Relaxed structures from a DFT study of interstitial H at the intrinsic stacking fault on (111) in Si (Fd-3m)

They can include metastable forms, forms that only their symmetry keeps from distorting, and reference structures, such as a clean host or a free molecule. Many lattices were held, and may come from another functional. Learned potentials proposed many of the starting structures, and made any amorphous part.

A periodic cell with the fault and a point defect at one site (1 H and 192 Si atoms, charge +1), relaxed in r2SCAN:
193
Lattice="11.54 -6.6626 0 0 13.3252 0 0 0 25.1684" pbc="T T T"
Si 5.775 -3.333 2.335
Si 9.619 -3.333 2.332
Si 0.002 -0.001 2.332
Si 3.851 -0.002 2.328
Si 7.696 0 2.332
Si 1.925 3.328 2.333
Si 5.775 3.332 2.327
Si 9.62 3.331 2.333
Si 0.003 6.658 2.328
Si 3.849 6.661 2.332
Si 7.697 6.662 2.332
Si 1.927 9.991 2.328
Si 7.7 -4.445 3.119
Si 1.928 -1.113 3.109
Si 5.773 -1.111 3.113
Si 9.619 -1.112 3.113
Si 0.001 2.218 3.116
Si 3.854 2.221 3.106
Si 7.697 2.221 3.113
Si 1.926 5.549 3.113
Si 5.774 5.551 3.113
Si 9.62 5.553 3.116
Si 0.004 8.879 3.107
Si 3.85 8.882 3.113
Si 7.702 -4.446 5.478
Si 1.932 -1.115 5.462
Si 5.775 -1.112 5.467
Si 9.621 -1.112 5.467
Si 0.005 2.219 5.472
Si 3.86 2.222 5.458
Si 7.7 2.22 5.468
Si 1.928 5.547 5.467
Si 9.622 5.548 5.472
Si 5.774 5.551 5.467
Si 0.007 8.872 5.459
Si 3.851 8.882 5.467
Si 3.853 -2.223 6.248
Si 7.698 -2.222 6.25
Si 1.939 1.111 6.231
Si 5.779 1.11 6.248
Si 9.622 1.108 6.249
Si 3.853 4.439 6.249
Si 1.93 7.767 6.248
Si 0.008 11.092 6.232
Si 9.628 -5.559 6.266
Si 0.003 4.44 6.25
Si 7.696 4.441 6.251
Si 5.774 7.771 6.25
Si 9.623 -5.556 8.632
Si 3.854 -2.223 8.601
Si 7.693 -2.221 8.602
Si 1.959 1.118 8.579
Si 5.784 1.11 8.601
Si 9.625 1.106 8.602
Si 0.005 4.444 8.604
Si 3.855 4.438 8.602
Si 7.695 4.438 8.605
Si 1.932 7.762 8.6
Si 5.77 7.776 8.603
Si 0.012 11.071 8.58
Si 0.043 -0.024 9.319
Si 5.773 -3.332 9.396
Si 9.618 -3.327 9.388
Si 3.866 -0.002 9.388
Si 7.703 -0.001 9.395
Si 1.928 3.332 9.386
Si 5.775 3.328 9.397
Si 9.62 3.328 9.387
Si 0.007 6.662 9.397
Si 3.853 6.656 9.394
Si 7.689 6.661 9.391
Si 1.937 9.979 9.388
Si 0.333 -0.193 11.647
Si 5.767 -3.328 11.767
Si 9.601 -3.25 11.754
Si 3.887 -0.007 11.76
Si 7.695 0.02 11.765
Si 11.534 -0.001 11.768
Si 1.923 3.342 11.755
Si 5.773 3.335 11.769
Si 9.612 3.331 11.756
Si 3.827 6.647 11.765
Si 7.601 6.644 11.759
Si 1.959 9.952 11.759
H 10.526 7.132 12.165
Si 3.851 -2.222 12.572
Si 7.666 -2.188 12.579
Si 2.001 1.139 12.586
Si 5.785 1.122 12.574
Si 9.617 1.114 12.571
Si 0.008 4.446 12.584
Si 3.848 4.436 12.572
Si 7.696 4.438 12.584
Si 1.919 7.747 12.575
Si 5.716 7.783 12.58
Si 0.03 11.014 12.582
Si 9.283 -5.361 12.693
Si 3.843 -2.219 14.944
Si 5.764 1.117 14.945
Si 9.611 1.111 14.942
Si 3.843 4.446 14.943
Si 1.914 7.774 14.946
Si 0 11.099 14.949
Si 9.573 -5.528 15.021
Si 7.681 -2.207 14.952
Si 11.536 -2.218 14.953
Si 1.925 1.112 14.953
Si 7.689 4.442 14.953
Si 5.749 7.777 14.952
Si 5.763 -3.327 15.739
Si 3.847 -0.001 15.738
Si 7.686 0.011 15.739
Si 11.532 0.004 15.737
Si 1.922 3.336 15.736
Si 5.763 3.335 15.737
Si 9.612 3.33 15.735
Si 3.832 6.663 15.74
Si 11.532 6.665 15.709
Si 1.925 9.994 15.738
Si 9.605 -3.298 15.762
Si 7.657 6.656 15.761
Si 5.764 -3.329 18.092
Si 9.609 -3.319 18.11
Si 3.842 0.002 18.09
Si 7.687 0.004 18.092
Si 11.534 0.003 18.091
Si 1.92 3.333 18.09
Si 5.765 3.333 18.091
Si 9.614 3.332 18.089
Si 3.838 6.664 18.093
Si 7.678 6.662 18.109
Si 11.528 6.668 18.074
Si 1.919 9.995 18.091
Si 7.685 -4.438 18.878
Si 11.536 -4.439 18.869
Si 1.915 -1.106 18.863
Si 5.765 -1.108 18.873
Si 9.61 -1.099 18.882
Si 3.843 2.222 18.873
Si 7.689 2.224 18.872
Si 11.537 2.223 18.873
Si 1.917 5.553 18.873
Si 5.756 5.55 18.882
Si 9.611 5.553 18.869
Si 3.842 8.885 18.874
Si 7.689 -4.44 21.232
Si 11.538 -4.442 21.225
Si 1.918 -1.107 21.221
Si 5.767 -1.109 21.228
Si 9.613 -1.106 21.234
Si 3.844 2.222 21.227
Si 7.691 2.223 21.227
Si 11.537 2.222 21.227
Si 1.919 5.552 21.227
Si 5.764 5.552 21.234
Si 9.616 5.554 21.225
Si 3.844 8.885 21.228
Si 9.615 -5.551 22.009
Si 3.842 -2.219 22.006
Si 7.69 -2.219 22.012
Si 11.537 -2.221 22.008
Si 1.921 1.112 22.008
Si 5.768 1.112 22.008
Si 9.614 1.115 22.013
Si 3.842 4.442 22.012
Si 7.692 4.444 22.008
Si 11.538 4.443 22.008
Si 1.921 7.774 22.009
Si 5.767 7.774 22.012
Si 9.617 -5.552 24.363
Si 3.847 -2.221 24.362
Si 7.693 -2.22 24.366
Si 1.923 1.11 24.363
Si 5.77 1.111 24.362
Si 9.617 1.112 24.366
Si -0.001 4.44 24.363
Si 3.845 4.441 24.366
Si 7.695 4.443 24.362
Si 1.923 7.772 24.363
Si 5.77 7.773 24.366
Si 0 11.105 24.363
Si 5.77 -3.332 25.147
Si 9.617 -3.332 25.146
Si 0 0 25.146
Si 3.848 0 25.143
Si 7.694 0.001 25.146
Si 1.922 3.33 25.147
Si 5.772 3.332 25.142
Si 9.618 3.333 25.147
Si 0 6.661 25.143
Si 3.847 6.662 25.146
Si 7.694 6.663 25.145
Si 1.924 9.993 25.143

A periodic cell with the fault and a point defect at one site (1 H and 192 Si atoms, charge +1), relaxed in r2SCAN:
193
Lattice="11.54 -6.6626 0 0 13.3252 0 0 0 25.1684" pbc="T T T"
Si 5.765 -3.329 2.324
Si 9.615 -3.329 2.326
Si 0 0 2.328
Si 3.849 0 2.326
Si 7.693 0 2.329
Si 1.924 3.333 2.326
Si 5.774 3.334 2.324
Si 9.615 3.329 2.326
Si -0.001 6.656 2.323
Si 3.846 6.663 2.329
Si 7.69 6.663 2.326
Si 1.924 9.992 2.326
Si 7.688 -4.439 3.098
Si 1.925 -1.111 3.103
Si 5.77 -1.11 3.112
Si 9.616 -1.11 3.112
Si 0 2.223 3.104
Si 3.851 2.224 3.099
Si 7.693 2.22 3.112
Si 1.923 5.553 3.112
Si 5.769 5.552 3.112
Si 9.614 5.551 3.103
Si 0 8.877 3.097
Si 3.846 8.883 3.112
Si 7.676 -4.432 5.449
Si 3.862 2.23 5.45
Si 0 8.862 5.446
Si 1.93 -1.115 5.456
Si 5.771 -1.109 5.467
Si 9.615 -1.11 5.467
Si 0 2.229 5.457
Si 7.693 2.219 5.467
Si 9.609 5.548 5.456
Si 1.925 5.553 5.467
Si 5.768 5.553 5.467
Si 3.846 8.882 5.467
Si 9.602 -5.544 6.206
Si 3.85 -2.223 6.249
Si 1.936 1.118 6.208
Si 0 4.446 6.249
Si 7.69 4.44 6.249
Si 0 11.086 6.201
Si 7.693 -2.219 6.252
Si 5.771 1.11 6.252
Si 9.615 1.11 6.252
Si 3.846 4.443 6.252
Si 1.924 7.772 6.252
Si 5.768 7.772 6.252
Si 9.555 -5.516 8.559
Si 3.853 -2.225 8.602
Si 7.69 -2.218 8.607
Si 1.984 1.146 8.562
Si 5.772 1.112 8.607
Si 9.616 1.108 8.607
Si 3.849 4.444 8.607
Si 7.686 4.438 8.602
Si -0.001 4.45 8.602
Si 1.923 7.771 8.607
Si 5.767 7.775 8.607
Si 0 11.034 8.552
Si -0.001 0 9
Si 5.773 -3.333 9.404
Si 9.62 -3.316 9.402
Si 3.857 -0.011 9.402
Si 7.693 0.001 9.401
Si 1.919 3.347 9.402
Si 5.767 3.33 9.403
Si 9.604 3.33 9.401
Si 0 6.667 9.403
Si 3.846 6.664 9.401
Si 7.683 6.652 9.402
Si 1.936 9.992 9.401
H 11.519 6.601 10.589
Si 5.773 -3.332 11.775
Si 9.62 -3.316 11.775
Si 3.857 -0.01 11.775
Si 7.694 0.001 11.773
Si 1.919 3.347 11.775
Si 5.767 3.33 11.774
Si 9.604 3.33 11.775
Si 0 6.667 11.775
Si 3.847 6.664 11.772
Si 7.683 6.652 11.775
Si 1.936 9.992 11.775
Si -0.001 0 12.174
Si 9.554 -5.516 12.62
Si 3.852 -2.224 12.579
Si 7.691 -2.217 12.572
Si 1.985 1.147 12.617
Si 5.774 1.111 12.572
Si 9.615 1.108 12.572
Si 0 4.45 12.579
Si 3.849 4.445 12.572
Si 7.687 4.438 12.579
Si 1.924 7.771 12.572
Si 5.766 7.774 12.572
Si 0 11.033 12.627
Si 7.691 -2.219 14.945
Si 5.772 1.111 14.945
Si 9.615 1.108 14.945
Si 3.848 4.443 14.945
Si 1.923 7.771 14.945
Si 5.767 7.774 14.945
Si 9.601 -5.544 14.99
Si 3.847 -2.221 14.951
Si 1.937 1.119 14.988
Si 0 4.443 14.951
Si 7.692 4.441 14.951
Si 0 11.086 14.995
Si 5.771 -3.332 15.736
Si 9.614 -3.318 15.748
Si 0 0 15.747
Si 3.859 -0.005 15.748
Si 7.693 0 15.735
Si 1.925 3.345 15.748
Si 5.768 3.331 15.735
Si 9.605 3.322 15.75
Si 0 6.665 15.736
Si 3.846 6.663 15.734
Si 7.68 6.658 15.748
Si 1.935 9.984 15.75
Si 5.77 -3.332 18.089
Si 9.615 -3.327 18.098
Si -0.001 0 18.1
Si 3.85 -0.001 18.098
Si 7.693 0 18.088
Si 1.924 3.335 18.098
Si 5.769 3.331 18.089
Si 9.612 3.328 18.1
Si -0.001 6.663 18.089
Si 3.846 6.662 18.088
Si 7.688 6.661 18.098
Si 1.926 9.99 18.1
Si 7.692 -4.441 18.874
Si 1.925 -1.112 18.874
Si 5.773 -1.112 18.874
Si 9.616 -1.106 18.875
Si -0.001 2.224 18.874
Si 3.847 2.221 18.874
Si 7.689 2.218 18.875
Si 1.923 5.556 18.874
Si 5.766 5.55 18.874
Si 9.614 5.551 18.874
Si 0 8.882 18.875
Si 3.85 8.881 18.875
Si 7.692 -4.442 21.228
Si 1.923 -1.111 21.228
Si 5.771 -1.111 21.228
Si 9.616 -1.109 21.228
Si -0.001 2.221 21.228
Si 3.846 2.221 21.228
Si 7.691 2.219 21.228
Si 1.923 5.553 21.228
Si 5.768 5.551 21.228
Si 9.616 5.552 21.227
Si -0.001 8.883 21.228
Si 3.847 8.882 21.228
Si 9.616 -5.552 22.008
Si 3.847 -2.221 22.006
Si 7.693 -2.221 22.009
Si 1.923 1.11 22.008
Si 5.769 1.109 22.009
Si 9.615 1.111 22.009
Si -0.001 4.442 22.006
Si 3.845 4.442 22.009
Si 7.692 4.441 22.006
Si 1.923 7.773 22.009
Si 5.77 7.772 22.009
Si -0.001 11.104 22.008
Si 9.616 -5.552 24.362
Si 3.845 -2.221 24.358
Si 7.692 -2.221 24.362
Si 1.923 1.11 24.362
Si 5.77 1.11 24.362
Si 9.616 1.11 24.362
Si -0.001 4.44 24.358
Si 3.846 4.442 24.362
Si 7.693 4.442 24.359
Si 1.923 7.772 24.362
Si 5.769 7.773 24.362
Si -0.001 11.104 24.362
Si 5.768 -3.33 25.14
Si 9.616 -3.331 25.141
Si 0 0 25.142
Si 3.847 0 25.141
Si 7.693 0 25.144
Si 1.923 3.332 25.141
Si 5.771 3.332 25.14
Si 9.615 3.331 25.141
Si -0.001 6.66 25.139
Si 3.846 6.662 25.144
Si 7.692 6.662 25.141
Si 1.923 9.993 25.141

A periodic cell with the fault and a point defect at one site (1 H and 192 Si atoms, charge +1, net moment 1 μB), relaxed in r2SCAN:
193
Lattice="11.54 -6.6626 0 0 13.3252 0 0 0 25.1684" pbc="T T T"
Si 9.621 -3.336 2.329
Si 0.008 -0.006 2.33
Si 3.854 -0.006 2.332
Si 7.703 -0.008 2.338
Si 1.929 3.326 2.33
Si 5.777 3.324 2.332
Si 9.622 3.326 2.332
Si 0.005 6.658 2.329
Si 3.854 6.656 2.33
Si 7.702 6.659 2.328
Si 1.929 9.985 2.328
Si 5.775 9.988 2.332
Si 5.778 -1.117 3.118
Si 9.629 -1.12 3.124
Si 0.004 2.217 3.111
Si 3.853 2.215 3.116
Si 7.701 2.214 3.117
Si 1.927 5.548 3.111
Si 5.781 5.547 3.109
Si 9.625 5.548 3.114
Si 0.006 8.878 3.115
Si 3.853 8.876 3.113
Si 7.699 8.879 3.115
Si 1.931 12.204 3.109
Si 5.781 -1.118 5.472
Si 9.635 -1.123 5.483
Si 0.004 2.213 5.463
Si 3.855 2.214 5.469
Si 7.703 2.212 5.471
Si 1.931 5.55 5.463
Si 5.789 5.548 5.461
Si 9.627 5.547 5.467
Si 0.008 8.877 5.469
Si 3.855 8.875 5.467
Si 7.702 8.877 5.469
Si 1.935 12.198 5.461
Si 1.923 1.094 6.231
Si 3.858 4.445 6.231
Si 7.706 -2.23 6.26
Si 5.778 1.102 6.256
Si 9.627 1.099 6.26
Si 0.027 4.423 6.275
Si 7.707 4.433 6.255
Si 1.929 7.767 6.256
Si 5.778 7.765 6.254
Si 9.622 7.766 6.257
Si 0.008 11.097 6.254
Si 3.858 11.092 6.255
Si 7.72 -2.22 8.611
Si 1.913 1.046 8.572
Si 5.768 1.114 8.606
Si 9.632 1.089 8.611
Si 0.048 4.416 8.633
Si 7.726 4.43 8.606
Si 3.898 4.488 8.571
Si 1.929 7.777 8.609
Si 5.79 7.769 8.606
Si 9.619 7.77 8.609
Si 0.014 11.092 8.606
Si 3.876 11.084 8.606
Si 5.796 -3.344 9.403
Si 9.645 -3.34 9.413
Si 3.844 -0.024 9.386
Si 7.693 -0.002 9.403
Si 5.786 3.343 9.386
Si 9.637 3.311 9.403
Si 0.02 6.639 9.413
Si 7.701 6.649 9.403
Si 11.525 6.644 9.402
Si 3.854 6.682 9.402
Si 1.936 9.991 9.403
Si 2.12 3.216 9.484
H 3.366 2.497 10.228
Si 9.598 -3.331 11.78
Si 3.829 0.016 11.755
Si 7.685 0.002 11.771
Si 11.528 0.013 11.78
Si 5.746 3.334 11.755
Si 9.602 3.339 11.77
Si 1.875 3.358 11.836
Si 3.84 6.668 11.771
Si 7.683 6.667 11.771
Si 11.53 6.662 11.771
Si 1.914 9.996 11.771
Si 5.755 10.001 11.77
Si 9.613 -5.549 12.574
Si 3.837 -2.204 12.565
Si 7.682 -2.215 12.571
Si 11.499 -2.192 12.6
Si 1.911 1.122 12.577
Si 5.764 1.118 12.56
Si 9.61 1.125 12.571
Si 7.679 4.449 12.565
Si 11.534 4.446 12.571
Si 3.836 4.453 12.577
Si 1.923 7.781 12.574
Si 5.767 7.784 12.571
Si 9.613 -5.548 14.942
Si 3.842 -2.214 14.935
Si 7.688 -2.215 14.939
Si 1.917 1.112 14.944
Si 5.764 1.117 14.931
Si 9.612 1.117 14.939
Si 7.689 4.447 14.934
Si 11.536 4.446 14.939
Si 3.845 4.451 14.943
Si 1.921 7.779 14.942
Si 5.768 7.779 14.939
Si 11.529 -2.211 14.962
Si 9.603 -3.331 15.741
Si 3.84 0.003 15.732
Si 7.683 0.005 15.73
Si 11.531 0.009 15.741
Si 1.916 3.334 15.734
Si 5.763 3.334 15.732
Si 9.608 3.335 15.732
Si 3.841 6.668 15.736
Si 7.685 6.664 15.733
Si 11.531 6.663 15.737
Si 1.916 9.998 15.733
Si 5.761 9.998 15.732
Si 11.538 -6.659 18.087
Si 5.767 -3.326 18.084
Si 9.613 -3.328 18.09
Si 3.846 0.005 18.084
Si 7.691 0.005 18.083
Si 11.538 0.008 18.091
Si 1.922 3.335 18.086
Si 5.769 3.335 18.084
Si 9.615 3.337 18.084
Si 3.846 6.668 18.087
Si 7.692 6.667 18.085
Si 1.922 9.999 18.085
Si 7.688 -4.439 18.872
Si 11.537 -4.439 18.871
Si 1.922 -1.107 18.87
Si 5.767 -1.107 18.87
Si 9.613 -1.106 18.871
Si 3.845 2.224 18.871
Si 7.691 2.224 18.87
Si 11.537 2.227 18.873
Si 1.921 5.556 18.87
Si 5.768 5.555 18.87
Si 9.613 5.556 18.871
Si 3.844 8.888 18.871
Si 7.692 -4.441 21.226
Si 1.924 -1.109 21.225
Si 5.77 -1.109 21.224
Si 9.616 -1.109 21.225
Si 0.001 2.222 21.224
Si 3.848 2.221 21.225
Si 7.693 2.222 21.224
Si 1.924 5.553 21.224
Si 5.77 5.553 21.224
Si 9.616 5.554 21.225
Si 0 8.886 21.226
Si 3.846 8.885 21.225
Si 9.617 -5.551 22.007
Si 3.847 -2.22 22.009
Si 7.693 -2.22 22.009
Si 1.924 1.112 22.008
Si 5.772 1.111 22.01
Si 9.616 1.112 22.008
Si 0 4.443 22.007
Si 3.847 4.442 22.008
Si 7.694 4.443 22.008
Si 1.923 7.773 22.007
Si 5.769 7.774 22.008
Si 0 11.106 22.009
Si 9.621 -5.554 24.361
Si 3.849 -2.224 24.363
Si 7.695 -2.223 24.363
Si 1.927 1.108 24.362
Si 5.774 1.107 24.365
Si 9.619 1.108 24.362
Si 0.002 4.439 24.361
Si 3.85 4.438 24.362
Si 7.696 4.439 24.363
Si 1.926 7.769 24.361
Si 5.772 7.771 24.362
Si 0.002 11.102 24.363
Si 5.773 -3.334 25.146
Si 9.62 -3.333 25.144
Si 0.005 -0.002 25.145
Si 3.851 -0.003 25.146
Si 7.699 -0.004 25.15
Si 1.927 3.329 25.145
Si 5.774 3.328 25.146
Si 9.62 3.329 25.146
Si 0.003 6.66 25.144
Si 3.85 6.659 25.144
Si 7.698 6.661 25.143
Si 1.927 9.99 25.143

A periodic cell with the fault and a point defect at one site (1 H and 192 Si atoms, charge +1), relaxed in r2SCAN:
193
Lattice="11.54 -6.6626 0 0 13.3252 0 0 0 25.1684" pbc="T T T"
Si 9.615 -3.336 2.328
Si 3.849 -0.005 2.328
Si 7.694 -0.005 2.328
Si 11.539 -0.006 2.326
Si 1.923 3.328 2.329
Si 5.772 3.326 2.327
Si 9.617 3.326 2.327
Si 3.848 6.657 2.326
Si 7.693 6.658 2.328
Si 11.538 6.658 2.329
Si 1.923 9.978 2.318
Si 5.77 9.989 2.327
Si 5.772 -1.116 3.112
Si 9.617 -1.116 3.11
Si 0 2.217 3.111
Si 3.847 2.217 3.11
Si 7.694 2.216 3.11
Si 1.924 5.549 3.108
Si 5.77 5.547 3.11
Si 9.615 5.546 3.112
Si -0.001 8.876 3.108
Si 3.848 8.876 3.108
Si 7.693 8.878 3.111
Si 1.924 12.198 3.089
Si 1.923 12.169 5.439
Si 11.526 -4.446 5.47
Si 5.774 -1.12 5.466
Si 9.613 -1.117 5.465
Si 3.862 2.216 5.467
Si 7.697 2.216 5.464
Si 11.537 2.208 5.462
Si 5.773 5.546 5.464
Si 9.612 5.543 5.466
Si 1.923 5.556 5.462
Si 3.849 8.872 5.463
Si 7.69 8.878 5.465
Si 1.924 1.08 6.175
Si 5.779 1.1 6.249
Si 0.006 4.443 6.244
Si 3.842 4.442 6.241
Si 11.532 4.426 6.247
Si 9.609 7.763 6.249
Si 3.855 11.09 6.247
Si 7.696 -2.23 6.256
Si 9.615 1.102 6.252
Si 7.691 4.433 6.255
Si 1.924 7.773 6.254
Si 5.771 7.765 6.252
Si 1.922 0.721 8.479
Si 9.611 -5.549 8.599
Si 7.696 -2.224 8.609
Si 11.48 -2.159 8.595
Si 5.779 1.114 8.599
Si 9.594 1.115 8.605
Si 7.69 4.442 8.609
Si 11.522 4.387 8.6
Si 3.906 4.492 8.592
Si 1.924 7.774 8.608
Si 5.788 7.776 8.605
Si 3.862 11.057 8.6
H 1.858 2.203 9.049
Si 9.614 -3.336 9.419
Si 3.91 -0.061 9.417
Si 7.69 -0.007 9.409
Si 11.523 0.045 9.416
Si 5.776 3.326 9.42
Si 9.594 3.317 9.41
Si 11.477 6.591 9.414
Si 3.86 6.698 9.415
Si 7.696 6.659 9.408
Si 1.924 9.987 9.409
Si 5.789 9.981 9.41
Si 1.922 3.706 9.535
Si 5.772 -3.322 11.781
Si 9.616 -3.327 11.788
Si 3.849 0 11.784
Si 7.696 0.005 11.78
Si 11.534 0.019 11.788
Si 5.771 3.335 11.788
Si 9.614 3.34 11.781
Si 3.853 6.68 11.787
Si 7.691 6.668 11.78
Si 11.538 6.662 11.782
Si 1.923 9.996 11.78
Si 1.924 3.385 11.861
Si 1.923 1.121 12.547
Si 9.614 -5.549 12.572
Si 3.844 -2.22 12.576
Si 7.693 -2.213 12.576
Si 11.515 -2.192 12.602
Si 5.773 1.114 12.573
Si 9.611 1.124 12.579
Si 7.694 4.45 12.576
Si 3.872 4.47 12.602
Si 1.923 7.78 12.579
Si 5.775 7.787 12.578
Si 0.002 11.105 12.576
Si 9.617 -5.548 14.945
Si 3.846 -2.216 14.947
Si 7.693 -2.214 14.948
Si 1.923 1.123 14.931
Si 5.77 1.115 14.946
Si 9.615 1.119 14.949
Si 7.694 4.449 14.948
Si 5.772 7.782 14.949
Si 0.001 11.109 14.947
Si 11.532 -2.208 14.967
Si 3.855 4.455 14.967
Si 1.924 7.779 14.95
Si 5.77 -3.324 15.735
Si 9.612 -3.328 15.739
Si 0.003 0.007 15.726
Si 3.844 0.007 15.726
Si 7.694 0.006 15.735
Si 11.538 0.014 15.742
Si 1.924 3.341 15.732
Si 5.776 3.334 15.739
Si 9.617 3.339 15.735
Si 3.849 6.676 15.741
Si 7.694 6.669 15.734
Si 1.924 10 15.735
Si 5.77 -3.327 18.088
Si 9.615 -3.329 18.091
Si 0.002 0.005 18.082
Si 3.844 0.005 18.082
Si 7.693 0.004 18.088
Si 1.923 3.334 18.086
Si 5.772 3.333 18.091
Si 9.617 3.336 18.088
Si -0.001 6.669 18.093
Si 3.848 6.669 18.092
Si 7.694 6.667 18.087
Si 1.923 9.998 18.088
Si 7.692 -4.439 18.871
Si 1.923 -1.106 18.867
Si 5.769 -1.106 18.866
Si 9.616 -1.107 18.87
Si 0 2.224 18.868
Si 3.847 2.224 18.868
Si 7.695 2.224 18.871
Si 1.924 5.555 18.867
Si 5.771 5.555 18.869
Si 9.618 5.557 18.866
Si 0 8.889 18.872
Si 3.847 8.889 18.872
Si 7.693 -4.441 21.225
Si 1.923 -1.109 21.223
Si 5.769 -1.109 21.222
Si 9.616 -1.11 21.224
Si 0 2.221 21.223
Si 3.847 2.221 21.223
Si 7.694 2.222 21.225
Si 1.923 5.551 21.222
Si 5.771 5.553 21.224
Si 9.618 5.554 21.222
Si 0 8.885 21.225
Si 3.847 8.885 21.225
Si 9.617 -5.551 22.005
Si 3.847 -2.219 22.005
Si 7.693 -2.22 22.005
Si 1.924 1.111 22.006
Si 5.77 1.111 22.005
Si 9.617 1.111 22.006
Si 0 4.442 22.004
Si 3.847 4.442 22.005
Si 7.695 4.443 22.005
Si 1.924 7.772 22.003
Si 5.77 7.774 22.006
Si 0 11.106 22.006
Si 3.847 -2.222 24.36
Si 7.693 -2.223 24.36
Si 1.923 1.108 24.361
Si 5.771 1.108 24.359
Si 9.617 1.108 24.36
Si 0 4.439 24.359
Si 3.847 4.439 24.359
Si 7.694 4.44 24.359
Si 1.923 7.767 24.356
Si 5.77 7.771 24.36
Si 9.616 7.771 24.359
Si 0 11.103 24.36
Si 9.617 -3.334 25.141
Si 3.848 -0.002 25.142
Si 7.694 -0.002 25.142
Si 1.924 3.329 25.142
Si 5.77 3.329 25.141
Si 9.617 3.329 25.141
Si 0 6.659 25.14
Si 3.847 6.66 25.14
Si 7.694 6.66 25.142
Si 1.924 9.988 25.134
Si 5.77 9.992 25.141
Si 0 13.324 25.142
